Relaxed crystal structures

NiPd3Hg4 (P4/mmm), relaxed in r2SCAN:
{"group": "P4/mmm", "cell": {"a": 6.078, "c": 3.669}, "sites": [["Ni", "1a", 0, 0, 0], ["Pd", "1c", 0.5, 0.5, 0], ["Pd", "2f", 0, 0.5, 0], ["Hg", "4k", 0.2439, 0.2439, 0.5]]}

NiPd3Hg2Al3 (I4mm), relaxed in r2SCAN:
{"group": "I4mm", "cell": {"a": 2.982, "c": 31.254}, "sites": [["Ni", "2a", 0, 0, 0], ["Al", "2a", 0, 0, 0.5436], ["Pd", "2a", 0, 0, 0.0943], ["Al", "2a", 0, 0, 0.6452], ["Pd", "2a", 0, 0, 0.192], ["Hg", "2a", 0, 0, 0.7594], ["Hg", "2a", 0, 0, 0.3414], ["Pd", "2a", 0, 0, 0.9085], ["Al", "2a", 0, 0, 0.4557]]}

NiPd3Hg2Al3 (Amm2), relaxed in r2SCAN:
{"group": "Amm2", "cell": {"a": 2.989, "b": 2.977, "c": 31.354}, "sites": [["Ni", "2a", 0, 0, 0], ["Al", "2b", 0.5, 0, 0.5435], ["Pd", "2a", 0, 0, 0.0939], ["Al", "2b", 0.5, 0, 0.6447], ["Pd", "2a", 0, 0, 0.1912], ["Hg", "2b", 0.5, 0, 0.7582], ["Hg", "2b", 0.5, 0, 0.3421], ["Pd", "2a", 0, 0, 0.9087], ["Al", "2b", 0.5, 0, 0.4558]]}

NiPd3Au2Al3 (I4mm), relaxed in r2SCAN:
{"group": "I4mm", "cell": {"a": 2.956, "c": 29.788}, "sites": [["Ni", "2a", 0, 0, 0], ["Al", "2a", 0, 0, 0.5457], ["Pd", "2a", 0, 0, 0.0996], ["Al", "2a", 0, 0, 0.654], ["Pd", "2a", 0, 0, 0.203], ["Au", "2a", 0, 0, 0.7695], ["Au", "2a", 0, 0, 0.3368], ["Pd", "2a", 0, 0, 0.9033], ["Al", "2a", 0, 0, 0.4528]]}

NiPd3AuCdAl3 (Amm2), relaxed in r2SCAN:
{"group": "Amm2", "cell": {"a": 4.188, "b": 4.194, "c": 30.086}, "sites": [["Ni", "2b", 0.5, 0, 0.0003], ["Ni", "2a", 0, 0, 0.5], ["Al", "2a", 0, 0, 0.0451], ["Al", "2b", 0.5, 0, 0.5452], ["Pd", "2b", 0.5, 0, 0.0979], ["Pd", "2a", 0, 0, 0.5983], ["Al", "2a", 0, 0, 0.1521], ["Al", "2b", 0.5, 0, 0.6514], ["Pd", "2b", 0.5, 0, 0.2], ["Pd", "2a", 0, 0, 0.7006], ["Au", "2a", 0, 0, 0.2684], ["Cd", "2b", 0.5, 0, 0.7656], ["Al", "2a", 0, 0, 0.9531], ["Al", "2b", 0.5, 0, 0.4537], ["Pd", "2b", 0.5, 0, 0.9046], ["Pd", "2a", 0, 0, 0.4042], ["Au", "2a", 0, 0, 0.8363], ["Cd", "2b", 0.5, 0, 0.3393]]}

Ni2Pd6Au3ZnAl6 (Cm), relaxed in r2SCAN:
{"group": "Cm", "cell": {"a": 8.298, "b": 8.259, "c": 15.151, "beta": 98.12}, "sites": [["Ni", "2a", 0.2502, 0, -0.0007], ["Ni", "2a", 0.75, 0, 0], ["Ni", "4b", 0, 0.2501, -0.001], ["Al", "2a", 0.0237, 0, 0.0919], ["Al", "2a", 0.5243, 0, 0.0921], ["Al", "4b", 0.274, 0.2503, 0.0919], ["Pd", "2a", 0.3018, 0, 0.1997], ["Pd", "2a", 0.8025, 0, 0.202], ["Pd", "4b", 0.0525, 0.2499, 0.2019], ["Al", "2a", 0.0822, 0, 0.311], ["Al", "2a", 0.5791, 0, 0.3109], ["Al", "4b", 0.3309, 0.2481, 0.3116], ["Pd", "2a", 0.3555, 0, 0.4137], ["Pd", "2a", 0.8568, 0, 0.4083], ["Pd", "4b", 0.107, 0.2489, 0.4121], ["Zn", "2a", 0.1401, 0, 0.535], ["Au", "2a", 0.6433, 0, 0.5462], ["Au", "4b", 0.3912, 0.2619, 0.5433], ["Al", "2a", 0.9748, 0, 0.9051], ["Al", "2a", 0.4766, 0, 0.9052], ["Al", "4b", 0.2255, 0.2511, 0.9045], ["Pd", "2a", 0.1992, 0, 0.8065], ["Pd", "2a", 0.7007, 0, 0.8023], ["Pd", "4b", 0.9493, 0.2491, 0.8034], ["Zn", "2a", 0.9158, 0, 0.6813], ["Au", "2a", 0.4131, 0, 0.6691], ["Au", "4b", 0.1654, 0.2388, 0.672]]}

Ni2Pd6CuAu3Al6 (Cm), relaxed in r2SCAN:
{"group": "Cm", "cell": {"a": 8.288, "b": 8.263, "c": 15.048, "beta": 98.12}, "sites": [["Ni", "2a", 0.2506, 0, -0.0007], ["Ni", "2a", 0.7502, 0, 0], ["Ni", "4b", 0.0005, 0.2503, -0.0005], ["Al", "2a", 0.0239, 0, 0.0926], ["Al", "2a", 0.5246, 0, 0.0926], ["Al", "4b", 0.2743, 0.2503, 0.0926], ["Pd", "2a", 0.3022, 0, 0.2015], ["Pd", "2a", 0.8026, 0, 0.2038], ["Pd", "4b", 0.0525, 0.2501, 0.2031], ["Al", "2a", 0.0825, 0, 0.3136], ["Al", "2a", 0.5793, 0, 0.314], ["Al", "4b", 0.3308, 0.2482, 0.3137], ["Pd", "2a", 0.3551, 0, 0.4165], ["Pd", "2a", 0.8578, 0, 0.4114], ["Pd", "4b", 0.1068, 0.2481, 0.4143], ["Cu", "2a", 0.1337, 0, 0.543], ["Au", "2a", 0.6439, 0, 0.5474], ["Au", "4b", 0.3902, 0.2597, 0.545], ["Al", "2a", 0.975, 0, 0.9044], ["Al", "2a", 0.477, 0, 0.904], ["Al", "4b", 0.226, 0.2511, 0.9042], ["Pd", "2a", 0.1988, 0, 0.8053], ["Pd", "2a", 0.7015, 0, 0.8013], ["Pd", "4b", 0.9499, 0.2482, 0.8029], ["Cu", "2a", 0.9228, 0, 0.6743], ["Au", "2a", 0.4129, 0, 0.6698], ["Au", "4b", 0.1667, 0.2407, 0.6723]]}

Ni2Pd6CuAu3Al6 (Cm), relaxed in r2SCAN:
{"group": "Cm", "cell": {"a": 6.99, "b": 12.092, "c": 6.068, "beta": 89.95}, "sites": [["Cu", "2a", 0.2983, 0, -0.0043], ["Ni", "4b", 0.8634, 0.1422, 0], ["Pd", "2a", 0.2819, 0, 0.4977], ["Pd", "4b", 0.8657, 0.1414, 0.5012], ["Au", "2a", 0.6247, 0, 0.2374], ["Au", "4b", 0.6981, 0.312, 0.2366], ["Pd", "2a", 0.6255, 0, 0.7622], ["Pd", "4b", 0.6985, 0.3149, 0.7628], ["Al", "4b", 0.013, 0.3285, -0.0157], ["Al", "4b", 0.0071, 0.3335, 0.5136], ["Al", "2a", 0, 0, 0.2357], ["Al", "2a", -0.0005, 0, 0.7632]]}

Ni2Pd6CuAu3Al6 (Amm2), relaxed in r2SCAN:
{"group": "Amm2", "cell": {"a": 4.148, "b": 4.142, "c": 29.662}, "sites": [["Ni", "2b", 0.5, 0, 0], ["Ni", "2a", 0, 0, 0.4998], ["Al", "2a", 0, 0, 0.0464], ["Al", "2b", 0.5, 0, 0.5464], ["Pd", "2b", 0.5, 0, 0.1016], ["Pd", "2a", 0, 0, 0.6014], ["Al", "2a", 0, 0, 0.1569], ["Al", "2b", 0.5, 0, 0.657], ["Pd", "2b", 0.5, 0, 0.2072], ["Pd", "2a", 0, 0, 0.7072], ["Au", "2a", 0, 0, 0.2701], ["Cu", "2b", 0.5, 0, 0.7707], ["Al", "2a", 0, 0, 0.9522], ["Al", "2b", 0.5, 0, 0.4522], ["Pd", "2b", 0.5, 0, 0.9019], ["Pd", "2a", 0, 0, 0.4016], ["Au", "2a", 0, 0, 0.8338], ["Au", "2b", 0.5, 0, 0.3337]]}

NiPd3AuHgAl3 (Amm2), relaxed in r2SCAN:
{"group": "Amm2", "cell": {"a": 4.202, "b": 4.199, "c": 30.28}, "sites": [["Ni", "2b", 0.5, 0, 0], ["Ni", "2a", 0, 0, 0.4997], ["Al", "2a", 0, 0, 0.0446], ["Al", "2b", 0.5, 0, 0.5447], ["Pd", "2b", 0.5, 0, 0.097], ["Pd", "2a", 0, 0, 0.5973], ["Al", "2a", 0, 0, 0.1506], ["Al", "2b", 0.5, 0, 0.6498], ["Pd", "2b", 0.5, 0, 0.1979], ["Pd", "2a", 0, 0, 0.6986], ["Au", "2a", 0, 0, 0.2663], ["Hg", "2b", 0.5, 0, 0.7643], ["Al", "2a", 0, 0, 0.9533], ["Al", "2b", 0.5, 0, 0.454], ["Pd", "2b", 0.5, 0, 0.9055], ["Pd", "2a", 0, 0, 0.4049], ["Au", "2a", 0, 0, 0.8369], ["Hg", "2b", 0.5, 0, 0.3394]]}
